Relaxed structures from a DFT study of Co(CH3NC(CH3)NCH2) adsorbed on Co/Si-terminated CoSi(100)

They can include metastable forms and reference structures, such as a clean host or a free molecule. Learned potentials proposed many of the starting structures, and made any amorphous part.

A slab (C4Co49H8N2Si48, net moment 0.6 μB), relaxed in rev-vdW-DF2 with the first 48 atoms held:
111
Lattice="12.4992 0 0 -3.1248 9.3744 0 0 0 25" pbc="T T F"
Co 0 2.219 6
Co 6.25 2.219 6
Co 3.125 5.344 6
Co 9.374 5.344 6
Co 0 8.469 6
Co 6.25 8.469 6
Si 0.983 0 6.055
Si 7.232 0 6.055
Si 4.107 3.125 6.055
Si 10.357 3.125 6.055
Si 0.983 6.25 6.055
Si 7.232 6.25 6.055
Si 4.687 0.58 6.874
Si 10.937 0.58 6.874
Co 2.468 1.562 6.929
Co 8.718 1.562 6.929
Si 1.562 3.704 6.874
Si 7.812 3.704 6.874
Co -0.657 4.687 6.929
Co 5.593 4.687 6.929
Si -1.562 6.829 6.874
Si 4.687 6.829 6.874
Co 2.468 7.812 6.929
Co 8.718 7.812 6.929
Co 4.687 2.468 8.21
Co 10.937 2.468 8.21
Co 1.562 5.593 8.21
Co 7.812 5.593 8.21
Co -1.562 8.718 8.21
Co 4.687 8.718 8.21
Si 0.58 1.562 8.264
Si 6.829 1.562 8.264
Si 3.704 4.687 8.264
Si 9.954 4.687 8.264
Si 0.58 7.812 8.264
Si 6.829 7.812 8.264
Co 5.344 0 9.139
Co 11.594 0 9.139
Si 3.125 0.983 9.084
Si 9.374 0.983 9.084
Co 2.219 3.125 9.139
Co 8.469 3.125 9.139
Si 0 4.107 9.084
Si 6.25 4.107 9.084
Co -0.906 6.25 9.139
Co 5.344 6.25 9.139
Si 3.125 7.232 9.084
Si 9.374 7.232 9.084
Co 0.01 2.208 10.431
Co 6.26 2.216 10.425
Co 3.129 5.335 10.43
Co 9.381 5.354 10.431
Co 0.032 8.466 10.41
Co 6.263 8.468 10.422
Si 4.104 3.117 10.503
Si 10.358 3.14 10.492
Si 0.982 6.248 10.493
Si 7.229 6.261 10.507
Si -2.122 9.356 10.459
Si 4.108 9.371 10.494
Si 4.706 0.559 11.304
Si 10.932 0.574 11.312
Co 2.519 1.514 11.332
Co 8.726 1.552 11.293
Si 1.555 3.703 11.313
Si 7.807 3.71 11.301
Co -0.644 4.669 11.324
Co 5.6 4.658 11.313
Si -1.555 6.814 11.29
Si 4.699 6.816 11.3
Co 2.495 7.779 11.303
Co 8.71 7.835 11.344
Si 0.621 1.449 12.619
Co 4.702 2.459 12.627
Co 10.932 2.463 12.621
Co 1.587 5.643 12.616
Co 7.844 5.623 12.63
Co -1.5 8.702 12.56
Co 4.754 8.733 12.615
Si 6.848 1.567 12.838
Si 3.71 4.663 12.853
Si 9.981 4.682 12.869
Si 0.612 7.828 12.873
Si 6.889 7.803 12.915
Si 9.394 0.968 13.422
Co 2.171 3.088 13.383
Co 8.44 3.091 13.407
Co -0.932 6.241 13.408
Co 5.335 6.197 13.4
Co 2.27 9.309 13.379
Si 6.32 4.06 13.469
Si 3.228 7.181 13.459
Si 9.456 7.202 13.459
Si 3.266 0.897 13.635
Si 0.045 4.164 13.558
Co 8.467 9.331 13.612
Co 0.104 2.17 14.576
N 11.716 0.587 15.483
C 2.752 0.979 15.563
N 1.336 1.156 15.658
C 0.478 0.217 15.975
H 9.73 1.035 15.991
H 3.279 1.859 15.962
H 3.116 0.07 16.071
H -1.641 7.701 16.134
C 10.596 0.51 16.423
H 7.168 8.841 16.619
C -2.352 8.322 16.706
H 9.232 7.735 16.853
H 10.853 0.999 17.378
H -1.897 8.535 17.687

A slab (C4Co49H8N2Si48), relaxed in rev-vdW-DF2 with the first 48 atoms held:
111
Lattice="12.4992 0 0 -3.1248 9.3744 0 0 0 25" pbc="T T F"
Co 0 2.219 6
Co 6.25 2.219 6
Co 3.125 5.344 6
Co 9.374 5.344 6
Co 0 8.469 6
Co 6.25 8.469 6
Si 0.983 0 6.055
Si 7.232 0 6.055
Si 4.107 3.125 6.055
Si 10.357 3.125 6.055
Si 0.983 6.25 6.055
Si 7.232 6.25 6.055
Si 4.687 0.58 6.874
Si 10.937 0.58 6.874
Co 2.468 1.562 6.929
Co 8.718 1.562 6.929
Si 1.562 3.704 6.874
Si 7.812 3.704 6.874
Co -0.657 4.687 6.929
Co 5.593 4.687 6.929
Si -1.562 6.829 6.874
Si 4.687 6.829 6.874
Co 2.468 7.812 6.929
Co 8.718 7.812 6.929
Co 4.687 2.468 8.21
Co 10.937 2.468 8.21
Co 1.562 5.593 8.21
Co 7.812 5.593 8.21
Co -1.562 8.718 8.21
Co 4.687 8.718 8.21
Si 0.58 1.562 8.264
Si 6.829 1.562 8.264
Si 3.704 4.687 8.264
Si 9.954 4.687 8.264
Si 0.58 7.812 8.264
Si 6.829 7.812 8.264
Co 5.344 0 9.139
Co 11.594 0 9.139
Si 3.125 0.983 9.084
Si 9.374 0.983 9.084
Co 2.219 3.125 9.139
Co 8.469 3.125 9.139
Si 0 4.107 9.084
Si 6.25 4.107 9.084
Co -0.906 6.25 9.139
Co 5.344 6.25 9.139
Si 3.125 7.232 9.084
Si 9.374 7.232 9.084
Co 0.012 2.216 10.427
Co 6.266 2.213 10.429
Co 9.379 5.338 10.428
Co 3.135 5.353 10.426
Co 0.011 8.473 10.422
Co 6.28 8.46 10.41
Si 0.984 0.001 10.501
Si 4.106 3.13 10.495
Si 10.36 3.127 10.489
Si 7.234 6.241 10.497
Si 0.981 6.264 10.501
Si 4.121 9.353 10.46
Si 4.68 0.553 11.326
Si 10.95 0.567 11.307
Co 2.466 1.546 11.325
Co 8.758 1.53 11.286
Si 1.554 3.724 11.282
Si 7.811 3.686 11.339
Co -0.653 4.672 11.304
Co 5.61 4.659 11.33
Si -1.56 6.824 11.3
Si 4.701 6.809 11.298
Co 2.477 7.816 11.335
Co 8.739 7.787 11.308
Co 4.663 2.422 12.589
Co 10.974 2.492 12.612
Co 1.607 5.649 12.622
Co 7.841 5.607 12.62
Co -1.504 8.739 12.621
Co 4.767 8.715 12.566
Si 6.895 1.479 12.654
Si 0.603 1.56 12.858
Si 3.744 4.684 12.858
Si 9.957 4.654 12.853
Si 0.626 7.832 12.87
Si 6.876 7.796 12.854
Co 2.176 3.143 13.354
Si 0.082 4.093 13.45
Co -0.921 6.207 13.399
Co 5.336 6.223 13.415
Co 8.472 9.324 13.413
Si 9.478 0.939 13.479
Co 8.441 3.038 13.464
Si 3.232 7.201 13.483
Si 9.465 7.19 13.462
Co 2.289 9.303 13.537
Si 3.094 1.006 13.596
Si 6.298 4.122 13.587
Co 6.191 2.132 14.591
N 5.004 0.666 15.294
C 3.542 0.724 15.466
H 0.002 9.139 15.824
H 3.234 1.54 16.146
N 6.881 1.317 16.226
C 5.866 0.518 16.388
H 8.923 0.974 16.471
C 8.069 1.37 17.045
H 2.314 7.928 17.073
H 8.295 2.42 17.279
C 2.443 8.938 17.494
H 7.975 0.802 17.983
H 1.493 9.212 17.978
H 3.232 8.912 18.252

A slab (C4Co49H8N2Si48, net moment 0.7 μB), relaxed in rev-vdW-DF2 with the first 48 atoms held:
111
Lattice="12.4992 0 0 -3.1248 9.3744 0 0 0 25" pbc="T T F"
Co 0 2.219 6
Co 6.25 2.219 6
Co 3.125 5.344 6
Co 9.374 5.344 6
Co 0 8.469 6
Co 6.25 8.469 6
Si 0.983 0 6.055
Si 7.232 0 6.055
Si 4.107 3.125 6.055
Si 10.357 3.125 6.055
Si 0.983 6.25 6.055
Si 7.232 6.25 6.055
Si 4.687 0.58 6.874
Si 10.937 0.58 6.874
Co 2.468 1.562 6.929
Co 8.718 1.562 6.929
Si 1.562 3.704 6.874
Si 7.812 3.704 6.874
Co -0.657 4.687 6.929
Co 5.593 4.687 6.929
Si -1.562 6.829 6.874
Si 4.687 6.829 6.874
Co 2.468 7.812 6.929
Co 8.718 7.812 6.929
Co 4.687 2.468 8.21
Co 10.937 2.468 8.21
Co 1.562 5.593 8.21
Co 7.812 5.593 8.21
Co -1.562 8.718 8.21
Co 4.687 8.718 8.21
Si 0.58 1.562 8.264
Si 6.829 1.562 8.264
Si 3.704 4.687 8.264
Si 9.954 4.687 8.264
Si 0.58 7.812 8.264
Si 6.829 7.812 8.264
Co 5.344 0 9.139
Co 11.594 0 9.139
Si 3.125 0.983 9.084
Si 9.374 0.983 9.084
Co 2.219 3.125 9.139
Co 8.469 3.125 9.139
Si 0 4.107 9.084
Si 6.25 4.107 9.084
Co -0.906 6.25 9.139
Co 5.344 6.25 9.139
Si 3.125 7.232 9.084
Si 9.374 7.232 9.084
Co 0.031 2.215 10.43
Co 6.258 2.22 10.424
Co 3.133 5.334 10.431
Co 9.386 5.349 10.43
Co 0.022 8.463 10.414
Co 6.257 8.469 10.424
Si 4.109 3.124 10.503
Si 10.366 3.148 10.464
Si 0.985 6.244 10.492
Si 7.232 6.255 10.501
Si -2.129 9.368 10.47
Si 4.102 9.371 10.491
Si 4.7 0.57 11.307
Si 10.946 0.559 11.283
Co 2.511 1.531 11.299
Co 8.701 1.572 11.301
Si 1.559 3.689 11.342
Si 7.825 3.703 11.326
Co -0.637 4.67 11.328
Co 5.614 4.651 11.328
Si -1.56 6.825 11.285
Si 4.693 6.8 11.305
Co 2.485 7.782 11.313
Co 8.711 7.835 11.342
Co 10.928 2.413 12.525
Co 4.745 2.487 12.631
Co 1.606 5.622 12.617
Co 7.848 5.618 12.623
Co -1.514 8.728 12.581
Co 4.727 8.707 12.605
Si 0.643 1.482 12.717
Si 9.977 4.666 12.81
Si 6.868 1.563 12.865
Si 3.714 4.648 12.865
Si 0.61 7.811 12.852
Si 6.878 7.785 12.878
Si 9.38 0.893 13.372
Co 5.337 6.184 13.414
Co -0.958 6.267 13.395
Co 2.226 9.324 13.402
Si 3.226 0.942 13.494
Co 2.186 3.04 13.464
Si 6.376 4.069 13.498
Si 3.214 7.178 13.479
Si 9.443 7.202 13.469
Co 8.555 3.005 13.573
Si 0.077 4.248 13.602
Co 8.441 9.345 13.615
Co -0.207 2.325 14.59
N 11.84 0.526 15.496
C 9.4 3.131 15.465
N 10.603 2.37 15.557
H 9.609 4.199 15.622
H -1.999 8.883 15.891
C 10.706 1.146 16.035
H 8.613 2.772 16.146
H 8.886 0.059 16.287
C -2.952 9.093 16.395
H 9.075 8.126 16.642
C 9.714 0.452 16.907
H 0.379 0.267 17.331
H 7.045 8.976 17.429
H 9.278 1.141 17.644

A slab (C4Co49H8N2Si48, net moment 2 μB), relaxed in rev-vdW-DF2 with the first 48 atoms held:
111
Lattice="12.4992 0 0 -3.1248 9.3744 0 0 0 25" pbc="T T F"
Co 0 2.219 6
Co 6.25 2.219 6
Co 3.125 5.344 6
Co 9.374 5.344 6
Co 0 8.469 6
Co 6.25 8.469 6
Si 0.983 0 6.055
Si 7.232 0 6.055
Si 4.107 3.125 6.055
Si 10.357 3.125 6.055
Si 0.983 6.25 6.055
Si 7.232 6.25 6.055
Si 4.687 0.58 6.874
Si 10.937 0.58 6.874
Co 2.468 1.562 6.929
Co 8.718 1.562 6.929
Si 1.562 3.704 6.874
Si 7.812 3.704 6.874
Co -0.657 4.687 6.929
Co 5.593 4.687 6.929
Si -1.562 6.829 6.874
Si 4.687 6.829 6.874
Co 2.468 7.812 6.929
Co 8.718 7.812 6.929
Co 4.687 2.468 8.21
Co 10.937 2.468 8.21
Co 1.562 5.593 8.21
Co 7.812 5.593 8.21
Co -1.562 8.718 8.21
Co 4.687 8.718 8.21
Si 0.58 1.562 8.264
Si 6.829 1.562 8.264
Si 3.704 4.687 8.264
Si 9.954 4.687 8.264
Si 0.58 7.812 8.264
Si 6.829 7.812 8.264
Co 5.344 0 9.139
Co 11.594 0 9.139
Si 3.125 0.983 9.084
Si 9.374 0.983 9.084
Co 2.219 3.125 9.139
Co 8.469 3.125 9.139
Si 0 4.107 9.084
Si 6.25 4.107 9.084
Co -0.906 6.25 9.139
Co 5.344 6.25 9.139
Si 3.125 7.232 9.084
Si 9.374 7.232 9.084
Co 0.011 2.216 10.427
Co 6.273 2.214 10.409
Co 3.138 5.333 10.426
Co 9.381 5.341 10.427
Co 0.014 8.487 10.427
Co 6.26 8.463 10.426
Si 0.983 0.013 10.501
Si 4.114 3.095 10.475
Si 10.359 3.127 10.497
Si 0.983 6.263 10.48
Si 7.231 6.251 10.496
Si 4.113 9.372 10.489
Si 4.701 0.567 11.284
Si 10.94 0.57 11.304
Co 8.742 1.537 11.307
Si 1.555 3.698 11.31
Si 7.824 3.693 11.304
Co -0.651 4.678 11.306
Co 5.628 4.653 11.297
Si -1.565 6.827 11.299
Si 4.686 6.809 11.325
Co 2.486 7.785 11.313
Co 8.721 7.788 11.313
Co 2.471 1.562 11.399
Co 4.734 2.446 12.591
Co 10.995 2.502 12.621
Co 1.583 5.611 12.588
Co 7.838 5.606 12.623
Co -1.528 8.722 12.595
Co 4.745 8.735 12.601
Si 3.748 4.564 12.652
Si 0.609 1.565 12.829
Si 6.876 1.562 12.848
Si 9.979 4.689 12.854
Si 0.607 7.829 12.852
Si 6.84 7.763 12.871
Co 8.473 3.077 13.405
Co -0.925 6.225 13.417
Co 8.453 9.33 13.404
Co 2.244 9.366 13.37
Si 9.476 0.946 13.469
Si 6.336 4.038 13.485
Si 0.046 4.127 13.481
Co 5.278 6.144 13.476
Si 9.453 7.205 13.473
Si 3.192 7.338 13.547
Si 3.246 0.878 13.589
Co 2.173 3.197 13.576
Co 3.122 5.402 14.593
C 2.691 1.164 15.426
N 2.456 2.601 15.382
H 1.77 0.59 15.636
H 3.479 0.862 16.139
N 2.677 4.709 16.274
C 2.588 3.377 16.454
H 2.641 6.635 17.079
C 2.571 5.598 17.428
H 2.412 1.722 17.837
C 2.622 2.796 17.842
H 1.607 5.479 17.952
H 3.384 5.432 18.156
H 3.603 2.961 18.316
H 1.87 3.289 18.475

A slab (C4Co49H8N2Si48, net moment 1.1 μB), relaxed in rev-vdW-DF2 with the first 48 atoms held:
111
Lattice="12.4992 0 0 -3.1248 9.3744 0 0 0 25" pbc="T T F"
Co 0 2.219 6
Co 6.25 2.219 6
Co 3.125 5.344 6
Co 9.374 5.344 6
Co 0 8.469 6
Co 6.25 8.469 6
Si 0.983 0 6.055
Si 7.232 0 6.055
Si 4.107 3.125 6.055
Si 10.357 3.125 6.055
Si 0.983 6.25 6.055
Si 7.232 6.25 6.055
Si 4.687 0.58 6.874
Si 10.937 0.58 6.874
Co 2.468 1.562 6.929
Co 8.718 1.562 6.929
Si 1.562 3.704 6.874
Si 7.812 3.704 6.874
Co -0.657 4.687 6.929
Co 5.593 4.687 6.929
Si -1.562 6.829 6.874
Si 4.687 6.829 6.874
Co 2.468 7.812 6.929
Co 8.718 7.812 6.929
Co 4.687 2.468 8.21
Co 10.937 2.468 8.21
Co 1.562 5.593 8.21
Co 7.812 5.593 8.21
Co -1.562 8.718 8.21
Co 4.687 8.718 8.21
Si 0.58 1.562 8.264
Si 6.829 1.562 8.264
Si 3.704 4.687 8.264
Si 9.954 4.687 8.264
Si 0.58 7.812 8.264
Si 6.829 7.812 8.264
Co 5.344 0 9.139
Co 11.594 0 9.139
Si 3.125 0.983 9.084
Si 9.374 0.983 9.084
Co 2.219 3.125 9.139
Co 8.469 3.125 9.139
Si 0 4.107 9.084
Si 6.25 4.107 9.084
Co -0.906 6.25 9.139
Co 5.344 6.25 9.139
Si 3.125 7.232 9.084
Si 9.374 7.232 9.084
Co 0.018 2.225 10.424
Co 6.263 2.207 10.425
Co 3.158 5.341 10.412
Co 9.381 5.344 10.419
Co 0.013 8.483 10.44
Co 6.261 8.461 10.425
Si 0.985 0.017 10.49
Si 4.115 3.118 10.493
Si 10.354 3.123 10.492
Si 7.233 6.244 10.495
Si 0.993 6.265 10.462
Si 4.106 9.364 10.503
Si 4.699 0.572 11.327
Si 10.943 0.566 11.299
Co 8.733 1.526 11.315
Si 1.593 3.695 11.293
Si 7.826 3.682 11.302
Co 5.632 4.649 11.303
Co -0.674 4.698 11.303
Si -1.554 6.813 11.332
Si 4.691 6.813 11.311
Co 2.494 7.785 11.32
Co 8.733 7.785 11.304
Co 2.472 1.578 11.355
Co 1.619 5.592 12.521
Co 4.725 2.479 12.614
Co 10.979 2.472 12.605
Co 7.881 5.604 12.618
Co -1.551 8.734 12.601
Co 4.736 8.726 12.625
Si 3.742 4.67 12.8
Si 6.863 7.796 12.841
Si 0.554 7.859 12.761
Si 0.638 1.533 12.892
Si 6.846 1.516 12.858
Si 10 4.673 12.867
Si 0.068 4.006 13.345
Co 8.467 3.06 13.401
Co 5.379 6.171 13.392
Co 8.467 9.323 13.407
Si 9.469 0.928 13.477
Si 6.354 4.045 13.467
Si 9.44 7.204 13.456
Co 2.15 9.32 13.473
Si 3.182 1.004 13.556
Co 2.191 3.127 13.569
Co -0.871 6.138 13.603
Si 3.326 7.196 13.596
Co 1.39 6.885 14.619
C 2.208 3.967 15.471
N -0.383 6.433 15.476
H 3.274 4.187 15.63
N 1.442 5.163 15.585
H -1.459 8.172 15.917
C 0.179 5.232 15.951
H 1.871 3.176 16.158
C -1.194 7.223 16.402
H -0.28 3.201 16.492
H 10.826 4.315 16.51
C -0.601 4.224 16.735
H -2.13 6.701 16.672
H -0.63 7.438 17.326
H -0.457 4.374 17.819
